Relaxed structures from a DFT study of F on O's site in amorphous In-Zn oxide (In:Zn = 1:3)

They can include metastable forms and reference structures, such as a clean host or a free molecule. Learned potentials proposed many of the starting structures, and made any amorphous part.

A periodic cell (FIn18O80Zn54, charge +1), relaxed in r2SCAN:
153
Lattice="12.4634 0 0 0 12.4634 0 0 0 12.4634" pbc="T T T"
O 10.492 6.878 0.222
O 3.309 3.652 0.335
Zn 4.302 2.035 0.819
Zn 7.187 4.692 0.923
Zn 11.009 4.948 0.904
Zn 4.065 5.343 0.953
In 10.492 8.963 0.963
O 6.17 11.806 0.97
O 0.677 1.941 1.087
Zn 9.047 2.701 1.193
Zn 2.866 8.158 1.21
O 4.844 8.766 1.232
Zn 0.709 10.403 1.231
Zn 9.962 12.046 1.187
Zn 1.574 3.847 1.277
Zn 7.115 9.946 1.285
In 4.214 11.01 1.322
O 0.129 8.425 1.353
O 3.235 0.499 1.544
O 9.018 10.344 1.552
O 2.603 6.362 1.748
O 5.754 2.515 1.906
O 8.862 4.513 1.906
O 5.752 5.534 1.943
O 2.44 9.948 1.885
Zn 6.721 0.881 2.015
O 8.746 0.983 1.98
O 11.597 11.181 1.978
O 7.887 7.579 2.493
O 11.464 5.664 2.701
In 5.836 7.585 2.776
In 9.367 6.22 2.942
Zn 0.334 1.661 2.99
O 10.335 8.26 2.973
Zn 5.438 3.957 3.109
O 1.363 3.37 3.231
O 6.634 9.746 3.193
In 12.285 7.692 3.416
Zn 3.066 0.52 3.591
In 8.682 9.37 3.602
O 4.087 11.309 3.573
Zn 2.986 6.416 3.654
O 11.05 1.104 3.879
Zn 0.236 4.758 3.945
O 6.753 0.555 4.034
O 3.895 8.192 4.03
In 11.676 11.455 4.025
In 8.874 0.708 4.094
O 3.881 4.758 4.096
In 2.635 9.876 4.074
O 1.182 0.277 4.18
O 0.515 9.616 4.213
Zn 5.918 11.27 4.183
O 1.238 6.455 4.444
O 9.353 11.184 4.618
Zn 2.724 3.322 4.718
O 6.232 3.693 4.887
O 8.832 5.583 4.921
O 6.051 6.947 4.876
O 3.748 1.598 5.125
Zn 5.776 1.802 5.171
O 11.656 4.016 5.442
O 11.385 7.229 5.367
Zn 5.257 8.669 5.438
Zn 10.898 2.235 5.487
Zn 8.031 3.914 5.468
Zn 5.156 5.301 5.456
O 8.957 2.197 5.587
O 8.728 8.684 5.693
Zn 10.56 5.508 5.801
Zn 7.748 6.985 5.78
O 6.171 10.423 5.899
Zn 0.75 0.565 6.068
O 11.9 11.499 6.139
Zn 0.473 9.886 6.223
Zn 0.678 6.939 6.264
O 2.441 10.031 6.272
O 1.964 3.663 6.433
In 8.217 10.574 6.581
In 10.381 8.185 7.029
O 5.866 1.63 7.142
O 11.88 1.661 7.129
Zn 0.168 3.489 7.086
In 3.752 1.21 7.332
O 4.739 8.562 7.325
O 4.69 5.231 7.365
Zn 2.865 8.458 7.444
O 12.411 8.54 7.434
O 8.72 0.019 7.503
O 7.772 3.86 7.518
Zn 8.416 1.965 7.603
O 10.296 6.164 7.616
Zn 10.713 11.918 7.637
O 1.787 0.442 7.724
O 1.984 6.759 7.692
O 7.366 6.831 7.675
Zn 5.321 10.431 7.71
O 9.93 10.038 7.925
Zn 5.417 6.892 7.995
Zn 2.363 11.086 8.047
In 5.752 3.516 8.082
In 2.623 4.738 8.057
Zn 8.576 5.462 8.353
O 7.108 10.214 8.48
O 4.184 11.8 8.451
O 3.724 2.86 8.606
O 0.308 4.303 8.814
Zn 0.335 1.22 8.954
Zn 7.352 8.351 9.036
Zn 7.525 12.104 9.035
Zn 0.788 8.071 9.1
O 2.1 9.52 9.134
Zn 11.358 5.588 9.18
O 11.433 12.309 9.426
O 8.688 2.061 9.669
O 5.795 7.467 9.847
O 9.067 7.966 9.781
O 9.586 5.132 9.999
In 9.662 9.869 10.051
O 5.778 3.824 10.192
O 2.696 4.824 10.182
O 12.3 6.936 10.202
O 6.314 0.393 10.37
Zn 9.837 0.703 10.376
Zn 4.47 12.205 10.389
Zn 3.805 3.187 10.634
O 8.696 11.585 10.591
O 0.756 1.993 10.727
Zn 0.886 4.027 10.678
Zn 5.91 5.666 10.717
Zn 6.855 2.188 10.805
Zn 9.171 3.553 10.924
Zn 2.891 6.458 11.028
Zn 2.354 9.912 11.021
Zn 9.371 6.699 11.157
Zn 11.896 11.484 11.197
O 3.758 1.315 11.353
O 11.107 9.73 11.537
O 4.159 10.522 11.526
In 5.297 8.55 11.621
Zn 7.015 11.477 11.639
O 2.135 8.047 11.739
O 7.083 9.534 11.845
F 7.52 6.074 11.864
O 4.602 6.483 11.899
O 1.238 11.322 11.918
O 10.762 0.394 12.086
Zn 11.776 2.038 12.173
O 7.684 3.152 12.227
In 0.209 7.055 12.221
In 1.928 0.84 12.273
O 10.465 3.361 12.418
O 0.471 4.922 12.424

A periodic cell (FIn18O80Zn54, charge +1), relaxed in HSE06:
153
Lattice="12.4634 0 0 0 12.4634 0 0 0 12.4634" pbc="T T T"
O 10.491 6.885 0.213
O 3.312 3.655 0.342
Zn 4.282 2.035 0.832
Zn 7.214 4.712 0.924
Zn 11 4.957 0.904
Zn 4.078 5.344 0.961
In 10.483 8.946 0.959
O 6.165 11.79 0.987
O 0.693 1.937 1.085
Zn 9.044 2.703 1.188
Zn 2.883 8.15 1.196
O 4.862 8.754 1.239
Zn 0.707 10.391 1.239
Zn 9.972 12.044 1.206
Zn 1.575 3.856 1.273
O 0.11 8.422 1.345
Zn 7.12 9.941 1.295
In 4.211 11.003 1.32
O 3.233 0.48 1.537
O 9.031 10.33 1.552
O 2.614 6.359 1.743
O 5.737 2.491 1.923
O 8.885 4.527 1.9
O 5.767 5.534 1.948
O 2.45 9.937 1.879
Zn 6.725 0.871 2.032
O 8.751 0.987 2.001
O 11.614 11.207 1.998
O 7.896 7.57 2.514
O 11.451 5.677 2.706
In 5.854 7.579 2.78
Zn 0.336 1.673 2.991
In 9.368 6.218 2.96
O 10.333 8.262 2.969
Zn 5.45 3.955 3.108
O 1.349 3.384 3.234
O 6.651 9.73 3.204
In 12.273 7.699 3.41
Zn 3.065 0.499 3.605
Zn 2.981 6.407 3.647
In 8.694 9.373 3.602
O 4.083 11.292 3.573
O 11.047 1.106 3.89
O 6.761 0.547 4.049
Zn 0.222 4.771 3.953
O 3.9 8.187 4.026
In 11.695 11.478 4.027
In 8.877 0.7 4.105
O 3.886 4.756 4.092
In 2.643 9.853 4.061
O 1.178 0.29 4.183
O 0.529 9.62 4.191
Zn 5.923 11.259 4.176
O 1.229 6.479 4.425
O 9.345 11.184 4.62
Zn 2.72 3.332 4.724
O 6.231 3.688 4.89
O 8.825 5.578 4.924
O 6.053 6.95 4.874
O 3.737 1.598 5.142
Zn 5.771 1.799 5.176
O 11.638 4.029 5.448
Zn 5.158 5.3 5.449
O 11.385 7.231 5.356
Zn 5.256 8.668 5.434
Zn 10.896 2.244 5.492
Zn 8.027 3.903 5.476
O 8.956 2.185 5.591
O 8.739 8.691 5.689
Zn 10.55 5.522 5.806
Zn 7.751 6.994 5.779
O 6.184 10.42 5.894
Zn 0.75 0.566 6.078
O 11.9 11.499 6.131
Zn 0.485 9.89 6.195
Zn 0.69 6.941 6.25
O 2.446 10.032 6.258
O 1.945 3.753 6.416
In 8.216 10.566 6.582
In 10.396 8.195 7
O 5.858 1.641 7.149
O 11.902 1.679 7.125
Zn 0.167 3.51 7.087
In 3.764 1.206 7.339
O 4.732 8.563 7.316
O 4.695 5.234 7.365
O 12.416 8.545 7.403
O 8.718 0.001 7.505
O 7.764 3.856 7.525
Zn 2.861 8.473 7.457
Zn 8.418 1.957 7.608
O 10.291 6.195 7.615
Zn 10.71 11.889 7.639
O 1.804 0.447 7.722
O 1.984 6.77 7.697
O 7.364 6.838 7.675
Zn 5.327 10.426 7.696
O 9.929 10.016 7.929
Zn 5.421 6.902 7.986
Zn 2.384 11.089 8.032
In 5.745 3.523 8.071
In 2.629 4.756 8.053
Zn 8.579 5.466 8.343
O 4.197 11.804 8.446
O 7.108 10.208 8.467
O 3.718 2.87 8.575
O 0.285 4.315 8.821
Zn 0.333 1.212 8.953
Zn 7.343 8.348 9.045
Zn 7.528 12.078 9.045
Zn 0.775 8.08 9.078
O 2.088 9.534 9.133
Zn 11.348 5.609 9.182
O 11.435 12.297 9.422
O 8.696 2.05 9.674
O 5.775 7.47 9.849
O 9.041 7.983 9.816
O 9.576 5.134 9.997
In 9.677 9.859 10.049
O 5.773 3.819 10.174
O 2.692 4.817 10.168
O 12.284 6.966 10.202
O 6.323 0.381 10.387
Zn 9.834 0.675 10.373
Zn 4.477 12.202 10.394
Zn 3.8 3.174 10.611
O 8.698 11.558 10.588
O 0.752 1.986 10.731
Zn 0.881 4.023 10.67
Zn 5.894 5.665 10.712
Zn 6.871 2.192 10.79
Zn 9.186 3.547 10.923
Zn 2.888 6.442 11.04
Zn 2.352 9.903 11.025
Zn 9.356 6.694 11.158
Zn 11.893 11.487 11.21
O 3.739 1.311 11.344
O 11.093 9.738 11.546
O 4.16 10.505 11.531
In 5.302 8.542 11.631
Zn 7.015 11.462 11.647
O 2.121 8.035 11.737
F 7.5 6.079 11.859
O 4.597 6.487 11.899
O 7.069 9.526 11.858
O 1.238 11.326 11.922
O 10.755 0.394 12.09
Zn 11.781 2.028 12.186
O 7.686 3.156 12.226
In 0.197 7.062 12.211
In 1.927 0.834 12.274
O 10.473 3.355 12.42
O 0.466 4.94 12.418

A periodic cell (FIn18O80Zn54, charge -1), relaxed in r2SCAN:
153
Lattice="12.4634 0 0 0 12.4634 0 0 0 12.4634" pbc="T T T"
O 10.411 7.181 0.199
O 3.453 3.688 0.31
Zn 4.371 2.017 0.809
O 0.802 2.014 0.969
Zn 4.184 5.391 0.966
In 10.511 9.163 1.001
O 6.199 11.881 0.97
Zn 7.195 4.295 1.114
Zn 11.464 4.677 1.167
Zn 2.888 8.144 1.207
O 4.894 8.73 1.246
Zn 0.781 10.422 1.153
Zn 10.016 12.222 1.181
Zn 1.743 3.856 1.282
Zn 7.182 10.057 1.32
In 4.258 11.023 1.293
O 0.117 8.474 1.37
O 3.29 0.51 1.498
O 9.036 10.545 1.454
Zn 9.516 2.828 1.562
O 2.683 6.342 1.74
O 5.832 2.678 1.849
O 2.497 9.949 1.83
O 11.77 11.437 1.787
Zn 6.806 1.001 1.958
O 8.78 1.089 2.045
O 5.847 5.539 1.989
O 11.18 3.215 2.587
In 9.037 5.616 2.681
O 11.22 5.939 2.692
O 8.129 7.503 2.687
In 5.962 7.585 2.78
Zn 0.098 1.786 2.867
O 1.428 3.459 3.184
Zn 5.335 4.002 3.174
O 10.673 9.263 3.209
O 6.675 9.685 3.174
In 12.148 7.76 3.426
Zn 2.956 0.514 3.508
O 4.103 11.328 3.536
Zn 12.441 4.655 3.735
Zn 2.886 6.412 3.666
In 8.696 9.273 3.744
In 11.662 11.237 3.868
O 1.077 0.388 4.045
O 6.668 0.586 3.967
O 10.902 0.789 4.01
O 3.91 8.14 4.045
In 2.726 9.852 4.053
In 8.791 0.641 4.168
O 3.834 4.802 4.185
O 0.673 9.589 4.205
Zn 5.942 11.247 4.169
O 1.098 6.406 4.36
Zn 2.634 3.331 4.692
O 8.947 11.135 4.768
O 6.171 3.68 4.91
O 8.797 5.437 4.864
O 6.069 6.918 4.876
O 3.675 1.607 4.994
Zn 5.668 1.777 5.135
Zn 10.892 2.272 5.283
O 11.286 7.286 5.355
Zn 7.96 3.837 5.53
O 11.694 4.027 5.469
Zn 5.138 5.31 5.52
Zn 5.233 8.595 5.489
O 8.962 2.188 5.623
Zn 10.533 5.522 5.704
Zn 7.781 6.865 5.756
O 8.662 8.602 5.806
Zn 0.591 0.517 5.926
O 6.059 10.377 5.892
O 11.842 11.381 6.04
Zn 0.618 6.913 6.183
Zn 0.514 9.853 6.197
O 2.486 9.993 6.282
O 2.07 3.341 6.555
In 8.119 10.542 6.628
O 5.629 1.643 7.086
O 11.778 1.621 7.062
Zn 0.171 3.4 7.064
In 10.35 8.168 7.086
In 3.504 1.396 7.228
O 4.673 5.199 7.422
Zn 2.848 8.396 7.427
O 4.73 8.502 7.387
O 12.406 8.508 7.414
O 8.694 0.026 7.533
O 1.68 0.39 7.608
Zn 8.586 1.988 7.648
O 7.732 3.81 7.562
O 10.276 6.108 7.572
O 1.957 6.687 7.581
Zn 10.692 11.895 7.552
O 7.354 6.775 7.667
Zn 5.225 10.441 7.704
O 9.9 10.041 7.934
Zn 2.357 11.078 8.01
In 5.72 3.448 8.133
In 2.588 4.705 8.081
Zn 5.424 6.845 8.076
Zn 8.562 5.42 8.361
O 4.119 11.828 8.45
O 7.026 10.214 8.489
O 3.691 2.871 8.72
O 0.315 4.306 8.761
Zn 0.288 1.198 8.879
Zn 7.393 8.348 8.981
Zn 7.531 12.088 9.044
Zn 0.775 8.062 9.084
O 2.102 9.484 9.108
Zn 11.33 5.566 9.15
O 11.415 12.284 9.368
O 8.748 2.116 9.674
O 9.107 7.987 9.74
O 5.908 7.45 9.893
O 9.564 5.167 10.015
In 9.734 9.881 10.062
O 5.825 3.811 10.242
O 2.667 4.858 10.207
O 12.311 6.892 10.169
Zn 9.854 0.717 10.337
Zn 4.485 12.239 10.329
O 6.344 0.398 10.37
O 0.761 2.008 10.627
O 8.724 11.585 10.584
Zn 3.832 3.244 10.699
Zn 0.879 4.039 10.656
Zn 6.928 2.179 10.83
Zn 5.979 5.655 10.787
Zn 9.18 3.605 11.008
Zn 2.407 9.889 10.985
Zn 2.824 6.454 11.124
Zn 9.321 6.732 11.19
Zn 11.941 11.563 11.182
O 3.82 1.325 11.354
O 11.207 9.796 11.506
O 4.21 10.508 11.508
In 5.351 8.554 11.634
Zn 7.059 11.491 11.647
O 2.076 8.066 11.763
O 1.312 11.345 11.818
O 4.602 6.504 11.874
O 7.122 9.551 11.898
O 10.804 0.497 12.025
F 7.559 5.954 11.953
Zn 11.822 2.129 12.138
In 1.971 0.848 12.205
In 0.063 7.137 12.206
O 7.807 3.014 12.301
O 10.529 3.498 12.385
O 0.58 5.001 12.435

A periodic cell (FIn18O80Zn54, charge -1), relaxed in HSE06:
153
Lattice="12.4634 0 0 0 12.4634 0 0 0 12.4634" pbc="T T T"
O 10.426 7.192 0.195
O 3.464 3.698 0.31
Zn 4.36 2.025 0.817
O 0.828 2.02 0.956
Zn 4.198 5.401 0.973
In 10.517 9.158 0.999
O 6.196 11.867 0.989
Zn 7.205 4.276 1.121
Zn 0.788 10.411 1.147
Zn 11.447 4.684 1.161
Zn 2.909 8.143 1.195
Zn 10.024 12.211 1.188
Zn 1.747 3.877 1.267
O 4.914 8.715 1.259
Zn 7.189 10.051 1.329
In 4.259 11.021 1.293
O 0.107 8.472 1.368
O 9.048 10.528 1.43
O 3.295 0.5 1.49
Zn 9.535 2.811 1.583
O 2.683 6.341 1.725
O 2.509 9.946 1.825
O 11.787 11.441 1.79
O 5.831 2.666 1.859
Zn 6.812 0.993 1.979
O 5.857 5.543 1.995
O 8.787 1.077 2.068
O 11.199 3.213 2.588
In 9.032 5.609 2.708
O 11.202 5.943 2.695
O 8.142 7.495 2.713
In 5.987 7.578 2.784
Zn 0.131 1.807 2.858
O 1.431 3.483 3.175
Zn 5.361 4.011 3.18
O 10.675 9.28 3.209
O 6.694 9.668 3.181
In 12.132 7.766 3.418
Zn 2.958 0.5 3.51
O 4.099 11.315 3.536
Zn 2.878 6.413 3.65
Zn 12.427 4.658 3.73
In 8.709 9.268 3.753
In 11.698 11.258 3.856
O 1.071 0.396 4.042
O 6.673 0.579 3.985
O 10.89 0.775 4.034
O 3.898 8.141 4.049
In 2.728 9.84 4.041
In 8.792 0.626 4.186
O 3.841 4.813 4.173
O 0.68 9.599 4.183
Zn 5.949 11.234 4.167
O 1.088 6.43 4.338
Zn 2.64 3.351 4.68
O 8.903 11.127 4.778
O 6.166 3.679 4.921
O 8.786 5.428 4.882
O 6.067 6.924 4.873
O 3.663 1.619 4.983
Zn 5.658 1.775 5.138
Zn 10.881 2.274 5.294
O 11.283 7.287 5.341
Zn 7.952 3.823 5.546
O 11.682 4.038 5.465
Zn 5.132 5.314 5.515
Zn 5.22 8.596 5.485
O 8.954 2.174 5.63
Zn 10.523 5.531 5.708
Zn 7.774 6.871 5.761
O 8.67 8.602 5.806
Zn 0.58 0.515 5.932
O 6.061 10.368 5.892
O 11.838 11.378 6.034
Zn 0.626 6.916 6.165
Zn 0.519 9.857 6.172
O 2.482 9.997 6.269
O 2.081 3.369 6.552
In 8.109 10.528 6.63
O 11.8 1.646 7.057
O 5.583 1.669 7.088
Zn 0.178 3.424 7.052
In 10.362 8.173 7.056
In 3.472 1.457 7.206
O 4.67 5.205 7.421
Zn 2.836 8.412 7.44
O 4.715 8.497 7.38
O 12.408 8.508 7.384
O 8.691 0.005 7.539
O 1.699 0.406 7.597
O 7.722 3.799 7.576
O 10.272 6.134 7.573
O 1.959 6.69 7.568
Zn 10.684 11.855 7.558
Zn 8.59 1.975 7.657
O 7.351 6.772 7.674
Zn 5.229 10.428 7.701
O 9.898 10.009 7.947
Zn 2.389 11.091 7.989
In 5.705 3.462 8.124
In 2.585 4.725 8.084
Zn 5.424 6.855 8.071
Zn 8.566 5.417 8.361
O 7.031 10.198 8.477
O 4.135 11.81 8.463
O 3.677 2.897 8.711
O 0.31 4.325 8.753
Zn 0.286 1.194 8.871
Zn 7.387 8.336 8.998
Zn 0.75 8.087 9.071
O 2.084 9.501 9.102
Zn 7.535 12.054 9.056
Zn 11.326 5.586 9.152
O 11.422 12.276 9.359
O 8.76 2.101 9.677
O 9.081 7.992 9.787
O 5.883 7.454 9.897
O 9.566 5.162 10.019
In 9.741 9.862 10.071
O 5.821 3.815 10.222
O 2.658 4.866 10.202
O 12.305 6.918 10.17
Zn 9.853 0.686 10.335
Zn 4.494 12.244 10.328
O 6.356 0.384 10.383
O 0.755 2.009 10.625
Zn 0.88 4.038 10.642
O 8.729 11.556 10.583
Zn 3.832 3.248 10.691
Zn 6.936 2.182 10.805
Zn 5.972 5.659 10.79
Zn 9.188 3.594 11.015
Zn 2.409 9.889 10.981
Zn 2.822 6.448 11.143
Zn 9.315 6.72 11.206
Zn 11.942 11.564 11.183
O 3.809 1.327 11.35
O 11.207 9.801 11.506
O 4.211 10.489 11.524
In 5.354 8.551 11.648
Zn 7.06 11.479 11.658
O 2.066 8.066 11.762
O 1.318 11.358 11.815
O 4.599 6.514 11.877
O 7.107 9.545 11.908
O 10.804 0.492 12.026
F 7.55 5.952 11.953
Zn 11.83 2.116 12.147
In 1.978 0.847 12.201
In 0.062 7.146 12.199
O 7.795 3.01 12.287
O 10.528 3.479 12.397
O 0.563 5.016 12.43

A periodic cell (In18O81Zn54), relaxed in r2SCAN:
153
Lattice="12.4634 0 0 0 12.4634 0 0 0 12.4634" pbc="T T T"
O 10.435 3.455 0.108
O 10.518 6.938 0.238
O 3.243 3.684 0.404
Zn 4.247 2.089 0.819
Zn 7.19 4.837 0.846
Zn 11.149 5.079 0.844
In 10.496 8.986 1.015
O 6.199 11.828 0.97
O 0.64 1.94 1.062
Zn 4.041 5.323 1.056
Zn 3.061 8.171 1.127
Zn 8.97 2.707 1.226
O 5.029 8.652 1.204
Zn 0.777 10.424 1.219
In 4.21 11.105 1.232
Zn 10.045 12.098 1.182
Zn 1.529 3.798 1.303
Zn 7.179 10.096 1.322
O 0.132 8.458 1.355
O 3.189 0.544 1.526
O 9.075 10.424 1.569
O 2.6 6.441 1.745
O 2.538 9.928 1.827
O 5.697 2.496 1.931
O 11.81 11.479 1.931
Zn 6.729 0.915 2.01
O 8.75 0.963 1.982
O 5.762 5.615 2.021
O 8.441 4.255 2.24
O 8.165 7.548 2.649
O 11.361 5.731 2.729
In 5.971 7.602 2.848
Zn 0.288 1.486 2.932
Zn 5.555 3.985 3.107
In 9.28 5.896 3.054
O 1.265 3.333 3.231
O 10.704 9.081 3.192
O 6.705 9.696 3.203
In 12.277 7.737 3.435
O 4.151 11.351 3.509
Zn 3.061 0.54 3.563
Zn 2.99 6.451 3.64
In 8.734 9.357 3.693
O 11.032 0.986 3.912
O 6.749 0.546 4.02
Zn 0.215 4.758 3.967
O 3.878 4.766 4.048
In 2.738 9.901 4.033
In 11.562 11.201 3.968
In 8.87 0.7 4.101
O 3.956 8.194 4.053
O 1.22 0.244 4.172
O 0.683 9.591 4.222
Zn 5.953 11.242 4.182
O 1.215 6.448 4.409
Zn 2.692 3.342 4.661
O 9.245 11.196 4.717
O 6.213 3.689 4.93
O 6.105 6.942 4.904
O 3.723 1.634 5.094
Zn 5.747 1.786 5.129
O 8.84 5.521 5.064
Zn 10.913 2.189 5.447
O 11.599 3.999 5.419
Zn 5.125 5.314 5.424
O 11.355 7.221 5.362
Zn 8.011 3.85 5.528
Zn 5.267 8.643 5.496
O 8.968 2.166 5.621
O 8.734 8.667 5.767
Zn 10.59 5.502 5.912
Zn 7.777 6.966 5.852
O 6.161 10.411 5.911
Zn 0.69 0.51 6.006
O 11.863 11.42 6.089
Zn 0.694 6.956 6.236
Zn 0.593 9.912 6.201
O 1.892 3.813 6.338
O 2.55 10.063 6.279
In 8.206 10.573 6.626
O 5.825 1.588 7.095
O 11.887 1.656 7.106
Zn 0.151 3.485 7.07
In 10.417 8.217 7.063
In 3.715 1.191 7.27
O 4.679 5.213 7.33
O 4.793 8.53 7.382
O 12.457 8.566 7.395
O 8.736 0.013 7.549
Zn 2.914 8.482 7.454
Zn 8.508 1.965 7.646
O 7.787 3.831 7.571
Zn 10.735 11.831 7.647
O 1.752 0.431 7.682
O 10.307 6.206 7.682
O 2.007 6.793 7.662
O 7.359 6.772 7.711
Zn 5.306 10.433 7.735
In 5.733 3.473 8.001
In 2.603 4.759 8.014
O 9.91 10.018 8.007
Zn 5.404 6.824 8.056
Zn 2.36 11.104 8.063
Zn 8.593 5.45 8.418
O 4.178 11.832 8.431
O 3.666 2.865 8.514
O 7.091 10.2 8.505
O 0.297 4.34 8.79
Zn 0.323 1.233 8.933
Zn 7.316 8.314 9.021
Zn 7.514 12.104 9.037
Zn 0.832 8.101 9.072
O 2.147 9.534 9.138
Zn 11.364 5.634 9.249
O 11.458 12.3 9.405
O 8.753 2.089 9.69
O 9.021 7.934 9.823
O 5.822 7.341 9.879
O 5.769 3.7 10.11
O 2.704 4.85 10.14
O 9.615 5.15 10.066
O 12.354 6.986 10.198
In 9.552 9.835 10.158
O 6.298 0.41 10.344
Zn 9.854 0.675 10.342
Zn 4.417 12.335 10.351
Zn 3.787 3.216 10.552
O 8.66 11.61 10.606
O 0.706 2.043 10.706
Zn 0.91 4.065 10.656
Zn 6.091 5.462 10.722
Zn 6.901 2.173 10.788
Zn 9.208 3.563 10.973
Zn 3.035 6.49 10.986
Zn 2.524 9.927 11.018
Zn 11.898 11.479 11.187
O 3.704 1.428 11.332
Zn 9.197 6.686 11.28
O 11.07 9.759 11.577
O 4.114 10.838 11.578
Zn 6.902 11.436 11.581
O 2.231 8.058 11.704
O 4.664 6.214 11.902
In 5.972 7.928 11.919
O 7.241 9.538 11.889
O 1.241 11.319 11.874
O 10.775 0.446 12.047
O 7.412 6.259 11.979
In 1.89 0.84 12.238
Zn 11.73 2.113 12.171
O 7.677 3.19 12.206
In 0.296 7.151 12.197
O 0.494 4.979 12.413
